Relaxed structures: P-4m2 HgCdTe2(100) [zincblende (110)] on Fd-3m Si(100)

3 cells of HgCdTe2(100) on 6 of Si(100), with [011] along [011]; the film is strained by +1.9% and −4.2% in the plane and +1.5% along its normal. The learned potential PET-MAD placed the film on the substrate, for up to three pairs of terminations. DFT then relaxed up to 6 Å on each side of the interface, with the rest of the substrate held and the rest of the film rigid, and the same atoms of each slab alone.

The interface (15 Cd, 12 H, 15 Hg, 102 Si and 30 Te atoms), relaxed in r2SCAN+rVV10:
174
Lattice="7.6806 0 0 0 11.5209 0 0 0 60.48" pbc="T T F"
H 1.923 1.66 7.049
H 5.763 1.66 7.049
H 1.923 5.5 7.049
H 5.763 5.5 7.049
H 1.923 9.34 7.049
H 5.763 9.34 7.049
H 1.915 3.691 8.199
H 5.755 3.691 8.199
H 1.915 7.531 8.199
H 5.755 7.531 8.199
H 1.915 11.371 8.199
H 5.755 11.371 8.199
Si 1.92 2.223 8.423
Si 5.76 2.223 8.423
Si 1.92 6.063 8.423
Si 5.76 6.063 8.423
Si 1.92 9.904 8.423
Si 5.76 9.904 8.423
Si 3.839 1.896 9.714
Si 7.679 1.896 9.714
Si 3.839 5.736 9.714
Si 7.679 5.736 9.714
Si 3.839 9.576 9.714
Si 7.679 9.576 9.714
Si 0 3.818 11.07
Si 3.841 3.818 11.07
Si 0 7.658 11.07
Si 3.841 7.658 11.07
Si 0 11.498 11.07
Si 3.841 11.498 11.07
Si 1.92 0.002 12.426
Si 5.76 0.002 12.426
Si 1.92 3.842 12.426
Si 5.76 3.842 12.426
Si 1.92 7.683 12.426
Si 5.76 7.683 12.426
Si 1.92 1.92 13.781
Si 5.76 1.92 13.781
Si 1.92 5.76 13.781
Si 5.76 5.76 13.781
Si 1.92 9.601 13.781
Si 5.76 9.601 13.781
Si 0 1.92 15.139
Si 3.84 1.92 15.139
Si 0 5.76 15.139
Si 3.84 5.76 15.139
Si 0 9.601 15.139
Si 3.84 9.601 15.139
Si 0 0 16.497
Si 3.84 0 16.497
Si 0 3.84 16.497
Si 3.84 3.84 16.497
Si 0 7.681 16.497
Si 3.84 7.681 16.497
Si 1.92 0 17.854
Si 5.76 0 17.854
Si 1.92 3.84 17.854
Si 5.76 3.84 17.854
Si 1.92 7.681 17.854
Si 5.76 7.681 17.854
Si 1.92 1.92 19.212
Si 5.76 1.92 19.212
Si 1.92 5.76 19.212
Si 5.76 5.76 19.212
Si 1.92 9.601 19.212
Si 5.76 9.601 19.212
Si 0 1.92 20.57
Si 3.84 1.92 20.57
Si 0 5.76 20.57
Si 3.84 5.76 20.57
Si 0 9.601 20.57
Si 3.84 9.601 20.57
Si 0 0 21.928
Si 3.84 0 21.928
Si 0 3.84 21.928
Si 3.84 3.84 21.928
Si 0 7.681 21.928
Si 3.84 7.681 21.928
Si 1.92 0 23.285
Si 5.76 0 23.285
Si 1.92 3.84 23.285
Si 5.76 3.84 23.285
Si 1.92 7.681 23.285
Si 5.76 7.681 23.285
Si 1.92 1.92 24.643
Si 5.76 1.92 24.643
Si 1.92 5.76 24.643
Si 5.76 5.76 24.643
Si 1.92 9.601 24.643
Si 5.76 9.601 24.643
Si 0 1.898 26.033
Si 3.84 1.962 25.98
Si 3.834 5.697 26.004
Si 0.009 5.813 26.015
Si 0.002 9.537 25.997
Si 3.836 9.636 26.014
Si 7.679 3.89 27.323
Si 3.844 7.647 27.267
Si 0.008 11.422 27.346
Si 3.839 0.094 27.35
Si 3.79 3.797 27.445
Si 0.02 7.69 27.481
Si 1.923 0.006 28.722
Si 5.771 0.002 28.709
Si 5.782 3.857 28.703
Si 5.663 7.676 28.73
Si 1.826 3.857 28.814
Si 2.051 7.691 28.759
Si 6.341 1.933 29.928
Si 2.675 9.637 29.946
Si 1.117 1.894 29.985
Si 5.126 9.617 29.968
Si 5.713 5.757 30.102
Si 1.906 5.795 30.16
Hg 7.607 5.967 31.619
Te 3.829 5.33 31.732
Hg 4.812 2.039 31.859
Hg 1.475 9.787 32.058
Te 6.361 9.126 32.186
Te 1.984 1.444 32.331
Cd 0.51 2.736 34.392
Te 0.321 5.536 34.368
Cd 2.973 6.489 34.4
Te 2.802 9.294 34.51
Cd 5.394 10.416 34.503
Te 5.575 1.689 34.569
Te 1.576 1.674 36.787
Hg 4.21 2.683 36.794
Te 4.136 5.515 36.787
Hg 6.77 6.523 36.794
Te 6.696 9.355 36.787
Hg 1.65 10.363 36.794
Te 5.421 1.64 39.13
Cd 0.348 2.653 39.125
Te 0.301 5.48 39.13
Cd 2.908 6.494 39.125
Te 2.861 9.32 39.13
Cd 5.468 10.334 39.125
Te 1.576 1.674 41.463
Hg 4.21 2.683 41.47
Te 4.136 5.515 41.463
Hg 6.77 6.523 41.47
Te 6.696 9.355 41.463
Hg 1.65 10.363 41.47
Te 5.421 1.64 43.806
Cd 0.348 2.653 43.801
Te 0.301 5.48 43.806
Cd 2.908 6.494 43.801
Te 2.861 9.32 43.806
Cd 5.468 10.334 43.801
Te 1.576 1.674 46.139
Hg 4.21 2.683 46.145
Te 4.136 5.515 46.139
Hg 6.77 6.523 46.145
Te 6.696 9.355 46.139
Hg 1.65 10.363 46.145
Te 5.421 1.64 48.481
Cd 0.348 2.653 48.477
Te 0.301 5.48 48.481
Cd 2.908 6.494 48.477
Te 2.861 9.32 48.481
Cd 5.468 10.334 48.477
Te 1.603 1.585 50.756
Te 4.163 5.425 50.756
Te 6.723 9.265 50.756
Hg 4.277 2.542 50.937
Hg 6.837 6.383 50.937
Hg 1.716 10.223 50.937
Cd 0.002 2.936 52.567
Cd 2.562 6.777 52.567
Cd 5.122 10.617 52.567
Te 5.307 1.741 53.406
Te 0.187 5.581 53.406
Te 2.747 9.421 53.406

The strained slab of P-4m2 HgCdTe2(100) [zincblende (110)] alone (15 Cd, 15 Hg and 30 Te atoms), relaxed in r2SCAN+rVV10:
60
Lattice="7.6806 0 0 0 11.5209 0 0 0 34.56" pbc="T T F"
Te 1.493 1.739 6.538
Te 4.053 5.579 6.538
Te 6.613 9.419 6.539
Hg 3.854 2.963 7.366
Hg 6.414 6.803 7.366
Hg 1.294 10.644 7.366
Cd 0.416 2.57 8.991
Cd 2.976 6.41 8.991
Cd 5.537 10.251 8.991
Te 5.468 1.576 9.139
Te 0.347 5.417 9.139
Te 2.908 9.257 9.139
Te 1.573 1.638 11.419
Hg 4.208 2.647 11.426
Te 4.134 5.478 11.419
Hg 6.768 6.487 11.426
Te 6.694 9.319 11.419
Hg 1.648 10.327 11.426
Te 5.419 1.603 13.762
Cd 0.345 2.617 13.757
Te 0.299 5.444 13.762
Cd 2.906 6.457 13.757
Te 2.859 9.284 13.762
Cd 5.466 10.298 13.757
Te 1.573 1.638 16.095
Hg 4.208 2.647 16.102
Te 4.134 5.478 16.095
Hg 6.768 6.487 16.102
Te 6.694 9.319 16.095
Hg 1.648 10.327 16.102
Te 5.419 1.603 18.438
Cd 0.345 2.617 18.433
Te 0.299 5.444 18.438
Cd 2.906 6.457 18.433
Te 2.859 9.284 18.438
Cd 5.466 10.298 18.433
Te 1.573 1.638 20.77
Hg 4.208 2.647 20.777
Te 4.134 5.478 20.77
Hg 6.768 6.487 20.777
Te 6.694 9.319 20.77
Hg 1.648 10.327 20.777
Te 5.419 1.603 23.113
Cd 0.345 2.617 23.109
Te 0.299 5.444 23.113
Cd 2.906 6.457 23.109
Te 2.859 9.284 23.113
Cd 5.466 10.298 23.109
Te 1.6 1.548 25.388
Te 4.161 5.389 25.388
Te 6.721 9.229 25.388
Hg 4.274 2.506 25.569
Hg 6.835 6.346 25.569
Hg 1.714 10.187 25.569
Cd -0.001 2.9 27.199
Cd 2.56 6.74 27.199
Cd 5.12 10.581 27.199
Te 5.305 1.704 28.038
Te 0.185 5.545 28.038
Te 2.745 9.385 28.038

The interface (15 Cd, 12 H, 15 Hg, 102 Si and 30 Te atoms), relaxed in r2SCAN+rVV10:
174
Lattice="7.6806 0 0 0 11.5209 0 0 0 60.48" pbc="T T F"
H 1.923 1.66 7.029
H 5.763 1.66 7.029
H 1.923 5.5 7.029
H 5.763 5.5 7.029
H 1.923 9.34 7.029
H 5.763 9.34 7.029
H 1.915 3.691 8.179
H 5.755 3.691 8.179
H 1.915 7.531 8.179
H 5.755 7.531 8.179
H 1.915 11.371 8.179
H 5.755 11.371 8.179
Si 1.92 2.223 8.403
Si 5.76 2.223 8.403
Si 1.92 6.063 8.403
Si 5.76 6.063 8.403
Si 1.92 9.904 8.403
Si 5.76 9.904 8.403
Si 3.839 1.896 9.694
Si 7.679 1.896 9.694
Si 3.839 5.736 9.694
Si 7.679 5.736 9.694
Si 3.839 9.576 9.694
Si 7.679 9.576 9.694
Si 0 3.818 11.05
Si 3.841 3.818 11.05
Si 0 7.658 11.05
Si 3.841 7.658 11.05
Si 0 11.498 11.05
Si 3.841 11.498 11.05
Si 1.92 0.002 12.406
Si 5.76 0.002 12.406
Si 1.92 3.842 12.406
Si 5.76 3.842 12.406
Si 1.92 7.683 12.406
Si 5.76 7.683 12.406
Si 1.92 1.92 13.761
Si 5.76 1.92 13.761
Si 1.92 5.76 13.761
Si 5.76 5.76 13.761
Si 1.92 9.601 13.761
Si 5.76 9.601 13.761
Si 0 1.92 15.119
Si 3.84 1.92 15.119
Si 0 5.76 15.119
Si 3.84 5.76 15.119
Si 0 9.601 15.119
Si 3.84 9.601 15.119
Si 0 0 16.476
Si 3.84 0 16.476
Si 0 3.84 16.476
Si 3.84 3.84 16.476
Si 0 7.681 16.476
Si 3.84 7.681 16.476
Si 1.92 0 17.834
Si 5.76 0 17.834
Si 1.92 3.84 17.834
Si 5.76 3.84 17.834
Si 1.92 7.681 17.834
Si 5.76 7.681 17.834
Si 1.92 1.92 19.192
Si 5.76 1.92 19.192
Si 1.92 5.76 19.192
Si 5.76 5.76 19.192
Si 1.92 9.601 19.192
Si 5.76 9.601 19.192
Si 0 1.92 20.55
Si 3.84 1.92 20.55
Si 0 5.76 20.55
Si 3.84 5.76 20.55
Si 0 9.601 20.55
Si 3.84 9.601 20.55
Si 0 0 21.907
Si 3.84 0 21.907
Si 0 3.84 21.907
Si 3.84 3.84 21.907
Si 0 7.681 21.907
Si 3.84 7.681 21.907
Si 1.92 0 23.265
Si 5.76 0 23.265
Si 1.92 3.84 23.265
Si 5.76 3.84 23.265
Si 1.92 7.681 23.265
Si 5.76 7.681 23.265
Si 1.92 1.92 24.623
Si 5.76 1.92 24.623
Si 1.92 5.76 24.623
Si 5.76 5.76 24.623
Si 1.92 9.601 24.623
Si 5.76 9.601 24.623
Si 3.844 1.91 25.941
Si 3.835 9.609 25.918
Si 7.675 1.911 26.039
Si 0 5.735 26.033
Si 3.844 5.806 25.955
Si 7.679 9.607 26.044
Si 3.896 3.853 27.227
Si 3.788 7.746 27.294
Si 3.829 11.497 27.259
Si 7.634 7.66 27.405
Si 0.024 0.007 27.462
Si 0.005 3.819 27.456
Si 2.057 3.752 28.649
Si 1.907 7.724 28.733
Si 5.646 7.669 28.704
Si 5.667 11.484 28.699
Si 5.687 3.864 28.767
Si 2.042 11.513 28.766
Si 2.599 5.737 29.773
Si 5.092 1.896 29.925
Si 2.665 1.903 30.009
Si 5.024 5.789 29.965
Si 5.718 9.57 30.079
Si 1.88 9.609 30.163
Cd 7.58 10.076 31.643
Te 3.831 9.388 31.795
Te 6.468 1.465 32.114
Cd 1.425 2.614 32.074
Te 1.663 5.473 32.221
Cd 4.482 6.459 32.342
Te 0.202 9.475 34.392
Te 2.748 1.801 34.481
Hg 5.458 2.634 34.454
Hg 0.408 6.713 34.541
Te 5.557 5.476 34.69
Hg 2.75 10.573 34.725
Te 6.699 1.709 36.846
Cd 1.626 2.723 36.842
Te 1.579 5.55 36.846
Cd 4.186 6.563 36.842
Te 4.139 9.39 36.846
Cd 6.746 10.404 36.842
Te 2.854 1.744 39.179
Hg 5.488 2.753 39.186
Te 5.414 5.584 39.179
Hg 0.368 6.593 39.186
Te 0.293 9.425 39.179
Hg 2.928 10.433 39.186
Te 6.699 1.709 41.522
Cd 1.626 2.723 41.517
Te 1.579 5.55 41.522
Cd 4.186 6.563 41.517
Te 4.139 9.39 41.522
Cd 6.746 10.404 41.517
Te 2.854 1.744 43.855
Hg 5.488 2.753 43.861
Te 5.414 5.584 43.855
Hg 0.368 6.593 43.861
Te 0.293 9.425 43.855
Hg 2.928 10.433 43.861
Te 6.699 1.709 46.198
Cd 1.626 2.723 46.193
Te 1.579 5.55 46.198
Cd 4.186 6.563 46.193
Te 4.139 9.39 46.198
Cd 6.746 10.404 46.193
Te 2.854 1.744 48.53
Hg 5.488 2.753 48.537
Te 5.414 5.584 48.53
Hg 0.368 6.593 48.537
Te 0.293 9.425 48.53
Hg 2.928 10.433 48.537
Te 6.742 1.686 50.841
Te 1.622 5.526 50.841
Te 4.182 9.367 50.841
Cd 1.693 2.674 50.95
Cd 4.253 6.515 50.95
Cd 6.813 10.355 50.95
Hg 5.139 3.08 52.623
Hg 0.019 6.92 52.623
Hg 2.579 10.761 52.623
Te 2.755 1.861 53.437
Te 5.315 5.702 53.437
Te 0.195 9.542 53.437

The strained slab of P-4m2 HgCdTe2(100) [zincblende (110)] alone (15 Cd, 15 Hg and 30 Te atoms), relaxed in r2SCAN+rVV10:
60
Lattice="7.6806 0 0 0 11.5209 0 0 0 34.56" pbc="T T F"
Te 6.592 1.793 6.521
Te 1.471 5.633 6.521
Te 4.032 9.473 6.523
Cd 1.288 2.987 7.358
Cd 3.847 6.827 7.359
Cd 6.408 10.667 7.359
Hg 5.562 2.589 8.995
Hg 0.441 6.43 8.995
Hg 3.001 10.27 8.995
Te 2.888 1.633 9.168
Te 5.448 5.472 9.168
Te 0.327 9.313 9.168
Te 6.706 1.69 11.448
Cd 1.633 2.704 11.443
Te 1.586 5.53 11.448
Cd 4.193 6.544 11.443
Te 4.146 9.37 11.448
Cd 6.753 10.384 11.443
Te 2.861 1.724 13.781
Hg 5.495 2.733 13.787
Te 5.421 5.565 13.781
Hg 0.375 6.573 13.787
Te 0.3 9.405 13.781
Hg 2.935 10.414 13.787
Te 6.706 1.69 16.124
Cd 1.633 2.704 16.119
Te 1.586 5.53 16.124
Cd 4.193 6.544 16.119
Te 4.146 9.37 16.124
Cd 6.753 10.384 16.119
Te 2.861 1.724 18.456
Hg 5.495 2.733 18.463
Te 5.421 5.565 18.456
Hg 0.375 6.573 18.463
Te 0.3 9.405 18.456
Hg 2.935 10.414 18.463
Te 6.706 1.69 20.799
Cd 1.633 2.704 20.795
Te 1.586 5.53 20.799
Cd 4.193 6.544 20.795
Te 4.146 9.37 20.799
Cd 6.753 10.384 20.795
Te 2.861 1.724 23.132
Hg 5.495 2.733 23.139
Te 5.421 5.565 23.132
Hg 0.375 6.573 23.139
Te 0.3 9.405 23.132
Hg 2.935 10.414 23.139
Te 6.749 1.667 25.443
Te 1.629 5.507 25.443
Te 4.189 9.347 25.443
Cd 1.7 2.655 25.551
Cd 4.26 6.495 25.551
Cd 6.82 10.335 25.551
Hg 5.146 3.06 27.224
Hg 0.026 6.901 27.224
Hg 2.586 10.741 27.224
Te 2.762 1.842 28.039
Te 5.322 5.682 28.039
Te 0.202 9.522 28.039
